Relaxed structures: Ba2InReO6

In Ba2InReO6, one In atom in 4 was replaced by Cd, Hg or Pb. All runs used one cell of 40 atoms, in which the atoms and the lattice relaxed.

Ba2InReO6 (Fm-3m), spin-polarized, relaxed in PBEsol:
{"group": "Fm-3m", "cell": {"a": 8.203}, "sites": [["Ba", "8c", 0.25, 0.25, 0.25], ["In", "4a", 0, 0, 0], ["O", "24e", 0, 0, 0.2609], ["Re", "4b", 0, 0, 0.5]]}

Cd substituting for In in Ba2InReO6 (Fm-3m), 1 in 4, spin-polarized, relaxed in PBEsol:
{"group": "Pm-3m", "cell": {"a": 8.225}, "sites": [["Ba", "8g", 0.2495, 0.2495, 0.2495], ["Cd", "1a", 0, 0, 0], ["In", "3c", 0, 0.5, 0.5], ["O", "6e", 0, 0, 0.2692], ["O", "6f", 0.2613, 0.5, 0.5], ["O", "12h", 0, 0.2393, 0.5], ["Re", "1b", 0.5, 0.5, 0.5], ["Re", "3d", 0, 0, 0.5]]}

Hg substituting for In in Ba2InReO6 (Fm-3m), 1 in 4, spin-polarized, relaxed in PBEsol:
40
Lattice="-8.2488 -0.0005 -0.0235 0.0235 0.0226 8.2708 0.0005 8.232 0.0226" pbc="T T T"
Re -4.138 0.004 0.002
O -6.001 0.278 0.016
In -4.138 4.114 0.002
Re -0.009 4.114 0.018
O -1.967 4.365 0.046
O -3.861 1.961 0.073
O -7.904 5.955 0.116
Hg -0.044 8.197 0.085
O -0.001 3.981 1.982
O -4.073 8.176 1.986
Ba -6.171 2.083 2.091
Ba -2.07 2.1 2.106
Ba -6.146 6.17 2.108
Ba -2.1 6.162 2.099
O -4.131 4.187 2.165
O -0.006 0.329 2.288
O -0.096 6.285 3.964
In -4.127 0.016 4.138
O -4.193 2.158 4.079
Re -4.12 4.128 4.144
O -2.145 4.052 4.121
O -6.092 4.216 4.148
O -6.275 8.138 4.096
O -1.966 0.09 4.17
In 0.008 4.127 4.159
O -4.034 6.102 4.187
Re 0.002 8.242 4.17
O -8.163 1.994 4.332
O -8.186 8.093 6.024
O -4.091 4.081 6.116
Ba -6.192 2.068 6.202
Ba -2.073 2.064 6.18
Ba -6.168 6.186 6.206
Ba -2.072 6.173 6.175
O -4.168 0.086 6.291
O -0.015 4.306 6.318
O -0.206 2.283 8.094
O -4.377 6.285 8.243
O -2.26 7.932 8.171
O -6.257 3.865 8.252

Pb substituting for In in Ba2InReO6 (Fm-3m), 1 in 4, spin-polarized, relaxed in PBEsol:
40
Lattice="-8.3036 -0.0304 -0.0421 0.0421 -0.0421 8.2965 0.0304 8.286 -0.0421" pbc="T T T"
O -1.962 3.865 0.043
O -3.874 6.3 0.004
O -7.974 2.296 0.202
O -5.951 8.001 0.215
O -8.233 4.364 1.906
O -3.905 0.063 1.951
Ba -6.125 2.062 2.091
Ba -2.087 2.079 2.068
O -4.172 4.052 2.112
Ba -6.166 6.127 2.093
Ba -2.102 6.118 2.057
O -0.149 7.915 2.28
O -0.061 1.953 3.836
O -6.309 0.022 3.911
O -4.175 6.098 4.039
In -4.133 -0.034 4.124
Re 0.019 -0.019 4.145
O -6.11 4.046 4.149
Re -4.118 4.109 4.103
In 0.034 4.124 4.124
O -2.126 4.172 4.056
O -4.061 2.12 4.166
O -1.927 8.196 4.294
O -8.175 6.265 4.37
O -8.087 0.302 5.926
Ba -6.133 2.1 6.148
Ba -2.069 2.09 6.112
O -4.064 4.165 6.093
Ba -6.148 6.139 6.137
Ba -2.111 6.156 6.114
O -0.003 3.854 6.299
O -4.33 8.154 6.255
O -2.285 0.217 7.991
O -0.262 5.922 8.003
O -4.362 1.918 8.201
O -6.274 4.353 8.162
Re -4.112 -0.055 8.272
Pb 0.04 -0.04 8.293
In -4.097 4.088 8.251
Re 0.055 4.103 8.272

Pb substituting for In in Ba2InReO6 (Fm-3m), 1 in 4, spin-polarized, relaxed in HSE06:
40
Lattice="-8.3747 -0.0114 -0.0224 0.0227 -0.0255 8.3187 0.0117 8.2924 -0.0256" pbc="T T T"
O -1.962 3.905 0.025
O -3.905 6.254 0.019
O -6.031 7.98 0.074
O -8.114 2.364 0.245
O -8.355 4.407 1.909
O -4.089 0.045 1.972
Ba -6.201 2.079 2.123
Ba -2.104 2.077 2.098
Ba -6.246 6.181 2.108
Ba -2.119 6.163 2.094
O -4.2 4.091 2.189
O -0.077 7.909 2.29
O -0.037 2.001 3.823
O -6.367 0.04 4.046
In -4.178 -0.016 4.145
O -6.193 4.074 4.147
Re -4.173 4.13 4.132
In 0.015 4.136 4.143
O -2.152 4.186 4.116
O -4.22 6.084 4.092
Re 0.009 -0.011 4.156
O -4.125 2.176 4.172
O -1.978 8.22 4.218
O -8.308 6.259 4.441
O -8.269 0.351 5.974
O -4.145 4.169 6.075
Ba -2.144 6.181 6.141
Ba -6.227 2.097 6.17
Ba -2.1 2.078 6.155
Ba -6.241 6.183 6.166
O -4.256 8.215 6.292
O 0.01 3.853 6.355
O -0.232 5.895 8.019
O -2.314 0.28 8.19
O -4.44 2.005 8.245
O -6.383 4.355 8.238
Re -4.167 -0.029 8.304
Pb 0.02 -0.023 8.315
In -4.161 4.117 8.291
Re 0.026 4.123 8.302
